Relaxed structures: Fm-3m Pt(110) on Pnma SrTa2O6(100)

4 cells of Pt(110) on 1 of SrTa2O6(100), with [1-10] along [001]; the film is strained by +0.8% and −3.2% in the plane and +2.4% along its normal. The learned potential PET-MAD placed the film on the substrate, for up to three pairs of terminations. DFT then relaxed up to 6 Å on each side of the interface, with the rest of the substrate held and the rest of the film rigid, and the same atoms of each slab alone.

The interface (O48Pt36Sr8Ta16), relaxed in r2SCAN+rVV10:
108
Lattice="5.6083 0 0 0 7.6219 0 0 0 48" pbc="T T F"
O 3.246 0.171 6.788
O 3.256 3.652 6.791
Sr 4.843 1.908 7.181
O 1.987 5.719 8.235
Ta 2.438 3.85 8.381
Ta 2.435 7.589 8.379
O 2.75 1.909 8.745
O 0.524 0.361 8.761
O 0.526 3.454 8.76
O 3.594 4.256 9.854
O 3.592 7.184 9.853
Ta 5.375 0.009 10.517
Ta 5.375 3.795 10.518
O 0.252 5.718 10.511
O 4.867 1.907 10.689
Sr 2.585 5.718 11.718
O 1.221 0.266 11.816
O 1.223 3.549 11.816
O 4.384 4.075 12.353
O 4.384 7.357 12.353
Sr 3.018 1.905 12.523
O 0.789 5.716 13.517
O 5.426 1.905 13.704
Ta 0.212 3.841 13.656
Ta 0.212 7.592 13.656
O 2.023 0.383 14.429
O 2.023 3.428 14.429
O 4.827 4.194 15.249
O 4.827 7.239 15.249
Ta 3.016 0.03 16.022
Ta 3.016 3.781 16.022
O 2.621 5.716 15.973
O 3.594 1.905 16.161
Sr 0.214 5.716 17.155
O 1.58 0.264 17.325
O 1.58 3.547 17.325
O 4.028 4.075 17.855
O 4.028 7.357 17.855
Sr 5.394 1.905 18.025
O 2.015 5.716 19.019
O 2.987 1.905 19.206
Ta 2.592 3.841 19.158
Ta 2.592 7.592 19.158
O 0.781 0.383 19.931
O 0.781 3.428 19.931
O 3.586 4.194 20.751
O 3.586 7.239 20.751
Ta 5.396 0.03 21.524
Ta 5.396 3.781 21.524
O 0.183 5.716 21.476
O 4.819 1.905 21.663
Sr 2.59 5.716 22.657
O 1.224 0.264 22.827
O 1.224 3.547 22.827
O 4.381 4.081 23.355
O 4.381 7.352 23.355
Sr 3.009 1.906 23.514
O 0.775 5.716 24.595
O 5.451 1.906 24.668
Ta 0.184 3.834 24.667
Ta 0.184 7.6 24.667
O 2.051 0.347 25.425
O 2.051 3.464 25.425
O 4.772 4.104 26.224
O 4.772 7.329 26.225
Ta 2.931 0.095 27.071
Ta 2.931 3.716 27.071
O 2.89 5.716 27.265
O 3.527 1.905 27.353
Sr 0.121 5.716 27.851
O 1.362 0.223 28.084
O 1.362 3.588 28.084
Pt 4.004 0 29.972
Pt 4.004 3.812 29.972
Pt 1.242 0.067 30.077
Pt 1.242 3.745 30.078
Pt 5.376 1.906 31.325
Pt 2.65 5.717 31.302
Pt 5.405 5.717 31.265
Pt 2.678 1.906 31.379
Pt 1.214 3.821 32.71
Pt 1.214 7.613 32.71
Pt 4.029 3.83 32.801
Pt 4.029 7.603 32.801
Pt 2.61 1.906 34.196
Pt 5.432 1.906 34.181
Pt 2.609 5.717 34.185
Pt 5.433 5.717 34.176
Pt 1.217 0 35.602
Pt 4.021 0 35.602
Pt 1.217 3.811 35.602
Pt 4.021 3.811 35.602
Pt 2.62 1.906 37
Pt 5.424 1.906 37
Pt 2.62 5.717 37
Pt 5.424 5.717 37
Pt 1.219 0.002 38.431
Pt 4.023 0.002 38.431
Pt 1.219 3.813 38.431
Pt 4.023 3.813 38.431
Pt 2.623 1.907 39.924
Pt 5.428 1.907 39.924
Pt 2.623 5.718 39.924
Pt 5.428 5.718 39.924
Pt 1.224 0.002 41.172
Pt 4.028 0.002 41.172
Pt 1.224 3.812 41.172
Pt 4.028 3.812 41.172

The strained slab of Fm-3m Pt(110) alone (Pt36), relaxed in r2SCAN+rVV10:
36
Lattice="5.6083 0 0 0 7.6219 0 0 0 25.6" pbc="T T F"
Pt 1.201 0.001 7.272
Pt 4.005 0.001 7.272
Pt 1.201 3.812 7.272
Pt 4.005 3.812 7.272
Pt 2.602 1.906 8.521
Pt 5.406 1.906 8.521
Pt 2.602 5.717 8.521
Pt 5.406 5.717 8.521
Pt 1.198 0 10.005
Pt 4.002 0 10.005
Pt 1.198 3.811 10.005
Pt 4.002 3.811 10.005
Pt 2.6 1.906 11.399
Pt 5.404 1.906 11.399
Pt 2.6 5.717 11.399
Pt 5.404 5.717 11.399
Pt 1.198 0 12.806
Pt 4.002 0 12.806
Pt 1.198 3.811 12.806
Pt 4.002 3.811 12.806
Pt 2.601 1.906 14.205
Pt 5.405 1.906 14.205
Pt 2.601 5.717 14.205
Pt 5.405 5.717 14.205
Pt 1.2 0.002 15.635
Pt 4.004 0.002 15.635
Pt 1.2 3.813 15.635
Pt 4.004 3.813 15.635
Pt 2.604 1.907 17.128
Pt 5.408 1.907 17.128
Pt 2.604 5.718 17.128
Pt 5.408 5.718 17.128
Pt 1.205 0.002 18.377
Pt 4.009 0.002 18.377
Pt 1.205 3.812 18.377
Pt 4.009 3.812 18.377
